Relaxed surfaces of Ca3Ni4Si4 (Immm)

Miller indices refer to the conventional cell with roughly a = 4.1 Å, b = 4.0 Å, c = 22.7 Å. A slab's termination, or an adsorbate's site, needn't be the most stable one. Unless it was free, the lattice is the bulk crystal's, which may come from another functional.

A (101) slab (18 Ca, 24 Ni and 24 Si atoms), relaxed in PBEsol:
66
Lattice="7.9138 0 0 1.9784 11.5681 0 0 0 27.1139" pbc="T T F"
Ca 7.914 0.197 7.546
Ca 3.97 7.97 8.226
Ca 7.902 7.957 8.223
Si 3.947 4.924 8.765
Si 7.926 4.88 8.769
Ni 7.907 2.606 9.037
Ni 1.974 5.922 8.968
Ni 5.942 5.887 8.955
Si 5.897 1.54 9.134
Si 2.017 1.559 9.125
Ni 3.963 2.683 9.092
Si 7.871 10.74 9.443
Si 3.999 10.752 9.45
Ni 1.98 9.665 9.588
Ni 5.933 9.623 9.774
Si 1.976 7.545 10.452
Si 5.938 7.479 10.47
Ni 3.947 6.308 10.686
Ni 7.924 6.293 10.67
Ca 1.984 3.96 10.972
Ca 5.931 3.959 10.978
Ca 3.956 0.722 11.414
Ca 7.915 0.714 11.438
Ca 3.96 9.062 12.074
Ca 7.911 9.061 12.073
Ni 1.977 6.714 12.572
Ni 5.935 6.699 12.6
Si 3.951 5.528 12.827
Si 7.919 5.525 12.814
Ni 3.957 3.299 13.194
Ni 7.913 3.302 13.204
Si 1.977 2.235 13.371
Si 5.936 2.235 13.373
Si 3.958 11.509 13.743
Si 7.913 11.509 13.74
Ni 1.979 10.444 13.92
Ni 5.936 10.442 13.91
Si 1.985 8.216 14.287
Si 5.93 8.219 14.3
Ni 3.958 7.03 14.542
Ni 7.914 7.045 14.513
Ca 1.976 4.682 15.04
Ca 5.938 4.682 15.041
Ca 3.956 1.462 15.676
Ca 7.914 1.454 15.7
Ca 3.951 9.784 16.142
Ca 7.918 9.784 16.136
Ni 1.989 7.435 16.427
Ni 5.925 7.451 16.443
Si 7.911 6.264 16.643
Si 3.96 6.199 16.662
Ni 7.916 4.121 17.34
Ni 3.955 4.079 17.526
Si 1.936 2.991 17.664
Si 5.978 3.004 17.671
Si 1.94 0.617 17.989
Si 5.974 0.635 17.979
Ni 1.972 11.061 18.022
Ni 3.962 7.822 18.146
Ni 5.942 11.137 18.077
Ni 7.907 7.857 18.159
Si 1.989 8.82 18.349
Si 5.923 8.864 18.345
Ca 1.966 5.773 18.888
Ca 5.947 5.787 18.891
Ca 3.956 1.979 19.567

A (101) slab (9 Ca, 12 Ni and 12 Si atoms), relaxed in PBEsol with the first 11 atoms held:
33
Lattice="3.9569 0 0 1.9784 11.5681 0 0 0 26.5174" pbc="T T F"
Ca 3.957 0.725 11.541
Ca 3.957 8.978 12.138
Ni 1.978 6.735 12.541
Si 3.957 5.596 12.746
Ni 3.957 3.349 13.15
Si 1.978 2.243 13.349
Si 3.957 11.5 13.765
Ni 1.978 10.395 13.964
Si 1.978 8.148 14.368
Ni 3.957 7.009 14.573
Ca 1.978 4.766 14.976
Ca 3.957 0.194 7.639
Ca 3.957 7.983 8.18
Si 3.957 4.904 8.697
Ni 1.978 5.914 8.897
Ni 3.957 2.656 9.087
Si 1.978 1.589 9.195
Si 3.957 10.729 9.554
Ni 1.978 9.66 9.69
Si 1.978 7.518 10.413
Ni 3.957 6.313 10.6
Ca 1.978 4.002 10.958
Ca 3.957 1.463 15.684
Ca 3.957 9.782 16.186
Ni 1.978 7.427 16.513
Si 3.957 6.227 16.698
Ni 3.957 4.079 17.347
Si 1.978 2.982 17.605
Si 1.978 0.667 18.012
Ni 1.978 11.108 18.081
Ni 3.957 7.827 18.208
Si 1.978 8.841 18.385
Ca 1.978 5.708 18.916

A (100) slab (15 Ca, 20 Ni and 20 Si atoms), relaxed in PBEsol:
55
Lattice="3.9569 0 0 0 22.7708 0 0 0 23.212" pbc="T T F"
Si 0 10.226 7.261
Si 0 12.545 7.261
Ni 1.978 9.09 7.365
Ni 1.978 13.681 7.365
Ca 0 0 7.611
Ca 1.978 3.69 7.588
Si 1.978 6.822 7.567
Si 1.978 15.949 7.567
Ca 1.978 19.08 7.588
Ni 0 5.883 7.96
Ni 0 16.887 7.96
Si 1.978 1.22 9.416
Ni 0 2.302 9.371
Ca 1.978 11.385 9.41
Ni 0 20.469 9.371
Si 1.978 21.551 9.416
Ca 0 8.18 9.495
Ca 0 14.59 9.495
Si 0 4.535 9.699
Ni 1.978 5.782 9.689
Ni 1.978 16.989 9.689
Si 0 18.235 9.699
Ca 0 0 11.606
Ca 1.978 3.286 11.606
Ni 0 5.754 11.606
Si 1.978 6.971 11.606
Ni 1.978 9.193 11.606
Si 0 10.233 11.606
Si 0 12.538 11.606
Ni 1.978 13.578 11.606
Si 1.978 15.799 11.606
Ni 0 17.017 11.606
Ca 1.978 19.485 11.606
Si 0 4.535 13.513
Ni 1.978 5.782 13.523
Ni 1.978 16.989 13.523
Si 0 18.235 13.513
Ca 0 8.18 13.717
Ca 0 14.59 13.717
Si 1.978 1.22 13.796
Ni 0 2.302 13.841
Ca 1.978 11.385 13.802
Ni 0 20.469 13.841
Si 1.978 21.551 13.796
Ni 0 5.883 15.252
Ni 0 16.887 15.252
Ca 0 0 15.601
Ca 1.978 3.69 15.624
Si 1.978 6.822 15.645
Si 1.978 15.949 15.645
Ca 1.978 19.08 15.624
Ni 1.978 9.09 15.847
Ni 1.978 13.681 15.847
Si 0 10.226 15.951
Si 0 12.545 15.951

A (103) slab (9 Ca, 12 Ni and 12 Si atoms), relaxed in PBEsol:
33
Lattice="3.9569 0 0 1.9784 12.9374 0 0 0 26.2386" pbc="T T F"
Ca 3.957 7.725 7.688
Si 3.957 10.681 8.192
Ni 1.978 9.797 8.566
Ni 1.978 6.058 9.088
Si 3.957 5.041 9.218
Ca 1.978 12.844 9.354
Si 1.978 8.061 9.989
Ni 3.957 2.973 10.138
Si 1.978 1.986 10.537
Ni 3.957 6.958 10.584
Ca 3.957 10.02 11.097
Ca 1.978 4.825 11.616
Si 3.957 12.904 11.764
Ni 1.978 7.949 12.252
Ni 1.978 11.947 12.298
Si 3.957 6.884 12.858
Ca 3.957 1.945 13.119
Si 1.978 9.943 13.381
Ni 3.957 4.881 13.941
Ni 3.957 8.879 13.987
Si 1.978 3.924 14.475
Ca 3.957 12.002 14.622
Ca 1.978 6.808 15.142
Si 1.978 1.904 15.701
Ni 1.978 9.87 15.654
Ni 3.957 0.917 16.101
Si 3.957 8.767 16.25
Ca 3.957 3.984 16.885
Si 1.978 11.787 17.02
Ni 3.957 10.77 17.15
Ni 3.957 7.031 17.673
Si 1.978 6.146 18.047
Ca 1.978 9.103 18.55

A (107) slab (15 Ca, 20 Ni and 20 Si atoms), relaxed in PBEsol:
55
Lattice="3.9569 0 0 1.9784 18.307 0 0 0 26.5532" pbc="T T F"
Ni 1.978 5.231 7.787
Ni 3.957 10.83 7.905
Si 1.978 18.227 7.883
Ca 1.978 2.234 8.091
Ca 3.957 7.653 8.089
Si 3.957 13.004 8.159
Ca 1.978 15.299 8.247
Si 3.957 4.581 8.42
Si 1.978 9.977 8.476
Ni 3.957 17.536 8.604
Ni 1.978 12.266 8.898
Ni 1.978 8.451 10.16
Ni 3.957 13.965 10.183
Si 3.957 3.136 10.301
Si 3.957 16.224 10.457
Ca 1.978 5.462 10.649
Ca 3.957 10.801 10.713
Ca 3.957 0.212 10.833
Si 1.978 13.166 11.037
Si 3.957 7.816 11.057
Ni 1.978 2.447 11.211
Ni 1.978 15.45 11.401
Ni 3.957 17.061 12.608
Ni 1.978 11.746 12.826
Si 3.957 6.327 12.867
Si 1.978 1.024 13.022
Ca 3.957 3.356 13.3
Ca 1.978 8.684 13.277
Ca 3.957 14.013 13.253
Si 1.978 16.345 13.531
Ni 1.978 5.623 13.728
Si 3.957 11.042 13.686
Ni 3.957 0.308 13.945
Ni 1.978 1.919 15.152
Ni 1.978 14.922 15.342
Si 1.978 4.203 15.516
Si 3.957 9.553 15.496
Ca 3.957 17.157 15.721
Ca 3.957 6.568 15.84
Ca 1.978 11.907 15.904
Si 3.957 1.145 16.096
Si 3.957 14.233 16.252
Ni 3.957 3.404 16.37
Ni 1.978 8.918 16.393
Ni 1.978 5.103 17.655
Ni 1.978 18.14 17.95
Si 1.978 7.392 18.077
Si 3.957 12.788 18.133
Ca 1.978 2.07 18.307
Si 3.957 4.365 18.394
Ca 3.957 9.716 18.464
Ca 1.978 15.135 18.462
Ni 3.957 6.539 18.648
Si 3.957 17.449 18.67
Ni 1.978 12.138 18.766

A (105) slab (12 Ca, 16 Ni and 16 Si atoms), relaxed in PBEsol with the first 14 atoms held:
44
Lattice="3.9569 0 0 1.9784 15.3129 0 0 0 27.2629" pbc="T T F"
Si 1.978 2.243 12.085
Ca 1.978 5.244 12.141
Ni 1.978 8.374 12.079
Si 3.957 7.514 12.853
Si 1.978 10.538 12.888
Ca 3.957 12.808 13.601
Si 1.978 0.496 13.656
Ni 3.957 9.677 13.662
Ca 3.957 2.739 14.393
Ni 3.957 5.817 14.38
Ni 1.978 14.974 14.407
Si 1.978 4.982 15.131
Ni 1.978 11.114 15.125
Ca 1.978 7.983 15.186
Si 3.957 10.119 7.57
Ca 3.957 7.119 7.682
Ni 1.978 9.342 8.123
Ca 1.978 12.438 8.266
Ni 3.957 0.199 8.424
Si 3.957 14.759 8.935
Ca 1.978 2.546 9.096
Ni 1.978 5.763 9.358
Si 3.957 4.791 9.767
Si 1.978 7.932 9.856
Ni 3.957 6.974 10.638
Ca 3.957 10.108 10.574
Si 3.957 13.061 10.585
Ca 3.957 0.006 11.299
Ni 3.957 3.039 11.251
Ni 1.978 12.242 11.36
Si 3.957 10.188 15.921
Si 1.978 13.282 15.911
Ca 1.978 0.278 16.58
Ni 3.957 12.354 16.623
Si 1.978 3.309 16.8
Ni 3.957 2.478 17.473
Ca 3.957 5.547 17.498
Ni 3.957 8.594 17.534
Si 1.978 7.799 18.124
Ni 1.978 13.784 18.15
Ca 1.978 10.726 18.297
Si 3.957 0.684 18.822
Si 3.957 12.958 18.8
Ni 3.957 15.084 19.288

A (114) slab (15 Ca, 20 Ni and 20 Si atoms), relaxed in PBEsol:
55
Lattice="5.6951 0 0 2.6508 12.7288 0 0 0 26.7529" pbc="T T F"
Si 5.369 11.587 7.728
Si 4.176 7.885 7.758
Ca 7.002 8.944 7.976
Ca 8.222 12.648 8.179
Ni 4.154 2.622 8.326
Ni 4.049 9.973 8.423
Ca 1.407 3.734 8.459
Si 2.716 0.974 8.637
Ni 2.917 6.275 8.586
Ni 5.557 6.354 8.599
Si 4.283 4.643 9.195
Si 1.413 6.705 10.173
Si 2.737 10.364 10.215
Ni 1.364 1.424 10.395
Ca 4.246 7.795 10.725
Ca 5.583 11.401 10.789
Ni 5.737 5.005 10.942
Ca 4.272 2.289 11.036
Ni 2.861 5.045 10.961
Ni 7.103 8.766 11.136
Si 2.744 12.482 11.263
Si 1.468 3.35 11.592
Si 4.325 5.462 12.694
Si 5.706 9.128 12.886
Ni 4.432 0.116 13.065
Ca 1.483 6.576 13.216
Ni 2.907 3.779 13.358
Ni 5.832 3.86 13.395
Ca 2.848 10.184 13.376
Ca 1.561 1.062 13.537
Ni 4.307 7.522 13.688
Si 5.684 11.24 13.867
Si 4.414 2.176 14.058
Si 1.576 4.288 15.161
Si 2.951 7.885 15.49
Ni 4.287 11.601 15.617
Ca 4.467 5.349 15.717
Ni 3.002 2.634 15.811
Ni 5.878 2.593 15.792
Ca 5.807 8.966 15.964
Ca 7.144 12.573 16.028
Ni 1.681 6.215 16.358
Si 2.958 10.004 16.538
Si 1.631 0.934 16.58
Si 4.457 2.996 17.558
Si 6.024 6.665 18.116
Ni 3.182 1.285 18.154
Ni 5.823 1.363 18.167
Ca 1.637 3.905 18.294
Ni 7.341 10.395 18.33
Ni 4.586 5.017 18.427
Ca 3.168 7.719 18.574
Ca 4.388 11.423 18.777
Si 6.022 8.78 19.024
Si 7.214 12.483 18.995
